Relaxed structures: Zr8Ru3Zn

In Zr8Ru3Zn, every Zr atom was replaced by Nb, Hf or Ta. Each began in the structure of Zr8Ru3Zn, and the atoms and the lattice relaxed within its symmetry.

Zr8Ru3Zn (P4/mmm), relaxed in BEEF-vdW (VASP):
{"group": "P4/mmm", "cell": {"a": 3.304, "c": 21.621}, "sites": [["Ru", "1a", 0, 0, 0], ["Ru", "2h", 0.5, 0.5, 0.2455], ["Zn", "1b", 0, 0, 0.5], ["Zr", "2g", 0, 0, 0.1703], ["Zr", "2g", 0, 0, 0.3204], ["Zr", "2h", 0.5, 0.5, 0.0749], ["Zr", "2h", 0.5, 0.5, 0.4172]]}

Zr8Ru3Zn (P4/mmm), relaxed in r2SCAN (our DFT code):
{"group": "P4/mmm", "cell": {"a": 3.286, "c": 21.572}, "sites": [["Ru", "1a", 0, 0, 0], ["Ru", "2h", 0.5, 0.5, 0.2457], ["Zn", "1b", 0, 0, 0.5], ["Zr", "2g", 0, 0, 0.1709], ["Zr", "2g", 0, 0, 0.3203], ["Zr", "2h", 0.5, 0.5, 0.0745], ["Zr", "2h", 0.5, 0.5, 0.4179]]}

Zr8Ru3Zn (P4/mmm), relaxed in HSE06 (our DFT code):
{"group": "P4/mmm", "cell": {"a": 3.271, "c": 21.718}, "sites": [["Ru", "1a", 0, 0, 0], ["Ru", "2h", 0.5, 0.5, 0.2446], ["Zn", "1b", 0, 0, 0.5], ["Zr", "2g", 0, 0, 0.1705], ["Zr", "2g", 0, 0, 0.319], ["Zr", "2h", 0.5, 0.5, 0.0741], ["Zr", "2h", 0.5, 0.5, 0.4157]]}

Nb8Ru3Zn (P4/mmm), relaxed in BEEF-vdW (VASP):
{"group": "P4/mmm", "cell": {"a": 3.254, "c": 19.1}, "sites": [["Nb", "2g", 0, 0, 0.1699], ["Nb", "2g", 0, 0, 0.3351], ["Nb", "2h", 0.5, 0.5, 0.0822], ["Nb", "2h", 0.5, 0.5, 0.4203], ["Ru", "1a", 0, 0, 0], ["Ru", "2h", 0.5, 0.5, 0.251], ["Zn", "1b", 0, 0, 0.5]]}

Nb8Ru3Zn (P4/mmm), relaxed in r2SCAN (our DFT code):
{"group": "P4/mmm", "cell": {"a": 3.235, "c": 19.018}, "sites": [["Nb", "2g", 0, 0, 0.1704], ["Nb", "2g", 0, 0, 0.3354], ["Nb", "2h", 0.5, 0.5, 0.0822], ["Nb", "2h", 0.5, 0.5, 0.4211], ["Ru", "1a", 0, 0, 0], ["Ru", "2h", 0.5, 0.5, 0.2514], ["Zn", "1b", 0, 0, 0.5]]}

Hf8Ru3Zn (P4/mmm), relaxed in BEEF-vdW (VASP):
{"group": "P4/mmm", "cell": {"a": 3.256, "c": 21.553}, "sites": [["Hf", "2g", 0, 0, 0.1702], ["Hf", "2g", 0, 0, 0.3208], ["Hf", "2h", 0.5, 0.5, 0.075], ["Hf", "2h", 0.5, 0.5, 0.416], ["Ru", "1a", 0, 0, 0], ["Ru", "2h", 0.5, 0.5, 0.2452], ["Zn", "1b", 0, 0, 0.5]]}

Hf8Ru3Zn (P4/mmm), relaxed in r2SCAN (our DFT code):
{"group": "P4/mmm", "cell": {"a": 3.24, "c": 21.412}, "sites": [["Hf", "2g", 0, 0, 0.1707], ["Hf", "2g", 0, 0, 0.3209], ["Hf", "2h", 0.5, 0.5, 0.0749], ["Hf", "2h", 0.5, 0.5, 0.4166], ["Ru", "1a", 0, 0, 0], ["Ru", "2h", 0.5, 0.5, 0.2453], ["Zn", "1b", 0, 0, 0.5]]}

Ta8Ru3Zn (P4/mmm), relaxed in BEEF-vdW (VASP):
{"group": "P4/mmm", "cell": {"a": 3.235, "c": 19.329}, "sites": [["Ru", "1a", 0, 0, 0], ["Ru", "2h", 0.5, 0.5, 0.251], ["Ta", "2g", 0, 0, 0.17], ["Ta", "2g", 0, 0, 0.3344], ["Ta", "2h", 0.5, 0.5, 0.0819], ["Ta", "2h", 0.5, 0.5, 0.4207], ["Zn", "1b", 0, 0, 0.5]]}

Ta8Ru3Zn (P4/mmm), relaxed in HSE06 (our DFT code):
{"group": "P4/mmm", "cell": {"a": 3.194, "c": 19.378}, "sites": [["Ru", "1a", 0, 0, 0], ["Ru", "2h", 0.5, 0.5, 0.2507], ["Ta", "2g", 0, 0, 0.1699], ["Ta", "2g", 0, 0, 0.3339], ["Ta", "2h", 0.5, 0.5, 0.0821], ["Ta", "2h", 0.5, 0.5, 0.42], ["Zn", "1b", 0, 0, 0.5]]}

Ta8Ru3Zn (P4/mmm), held on the lattice of Zr8Ru3Zn, relaxed in PBEsol (our DFT code):
{"group": "P4/mmm", "cell": {"a": 3.256, "c": 21.249}, "sites": [["Ru", "1a", 0, 0, 0], ["Ru", "2h", 0.5, 0.5, 0.2407], ["Ta", "2g", 0, 0, 0.1632], ["Ta", "2g", 0, 0, 0.3186], ["Ta", "2h", 0.5, 0.5, 0.0781], ["Ta", "2h", 0.5, 0.5, 0.4053], ["Zn", "1b", 0, 0, 0.5]]}

Ta8Ru3Zn (P4/mmm), held on the lattice of Zr8Ru3Zn, relaxed in BEEF-vdW (VASP):
{"group": "P4/mmm", "cell": {"a": 3.304, "c": 21.625}, "sites": [["Ru", "1a", 0, 0, 0], ["Ru", "2h", 0.5, 0.5, 0.2381], ["Ta", "2g", 0, 0, 0.1611], ["Ta", "2g", 0, 0, 0.3158], ["Ta", "2h", 0.5, 0.5, 0.0776], ["Ta", "2h", 0.5, 0.5, 0.4003], ["Zn", "1b", 0, 0, 0.5]]}

Ta8Ru3Zn (P4/mmm), held on the lattice of Zr8Ru3Zn, relaxed in r2SCAN (our DFT code):
{"group": "P4/mmm", "cell": {"a": 3.286, "c": 21.572}, "sites": [["Ru", "1a", 0, 0, 0], ["Ru", "2h", 0.5, 0.5, 0.2396], ["Ta", "2g", 0, 0, 0.1619], ["Ta", "2g", 0, 0, 0.3167], ["Ta", "2h", 0.5, 0.5, 0.0779], ["Ta", "2h", 0.5, 0.5, 0.4027], ["Zn", "1b", 0, 0, 0.5]]}
